Orthorhombic Fr2Cu2TiTe4 from first principles

The starting structure is a guess, made by putting other elements into another crystal's structure, with its cell estimated from like compounds, by learned potentials and a fit to DFT's volumes.

We optimised the atoms and lattice with plane-wave r2SCAN in our DFT code, keeping the symmetry. We then ran the hybrid HSE06 (our DFT code) on the result. For comparison we relaxed it with PBEsol (our DFT code).

Computing times, on virtual CPUs of a shared AMD EPYC server
Method | k-points | One run
r2SCAN (our DFT code) | 5×5×4 | 2.2 min on 1 CPU
PBEsol (our DFT code) | 5×5×4 | 74 s on 1 CPU
mBEEF (VASP) | 5×5×4 | not given
r2SCAN+D3(BJ) (our DFT code) | 5×5×4 | 96 s on 1 CPU
HSE06 (our DFT code) | 3×3×3 | 96 s on 2 CPUs
DD-RSH-CAM (VASP) | 3×3×3 | not given
One run is the wall time to compute the 9-atom cell from scratch, at fixed geometry with those k-points, plus any analysis of its bands, orbitals and charges, which differs between methods. One run of DD-RSH-CAM (VASP) leaves out the run for its permittivity.

Spin-orbit coupling is left out of the properties listed below, though the crystal holds Te.

data_Fr2Cu2TiTe4
_symmetry_space_group_name_H-M 'C222'
_symmetry_Int_Tables_number 21
_cell_length_a 6.229
_cell_length_b 15.716
_cell_length_c 6.229
_cell_angle_alpha 90
_cell_angle_beta 90
_cell_angle_gamma 90
loop_
_atom_site_label
_atom_site_fract_x
_atom_site_fract_y
_atom_site_fract_z
Ti1 0 0.5 0
Cu1 0 0 0
Cu2 0 0.5 0.5
Te1 0.2479 0.5922 0.2474
Fr1 0.25 0.25 0.2535

Band gap (eV): r2SCAN gives 1.21, HSE06 gives 1.65, PBEsol gives 0.90
Formation energy (eV/atom): r2SCAN gives −0.843, PBEsol gives −0.670
Volume per atom (Å³): r2SCAN gives 33.88, PBEsol gives 31.87
Mean static permittivity: r2SCAN gives 9.2
Bulk modulus (GPa): PBEsol gives 27
Harmonic-mean electron mass (m_e): r2SCAN gives 0.807, PBEsol gives 0.696

In r2SCAN the gap is indirect; the valence edge is mainly Te p. The hybrid DD-RSH-CAM in the program VASP disagrees on the band gap, giving 2.12 eV.

At 0 K, r2SCAN finds no imaginary vibration at the zone centre.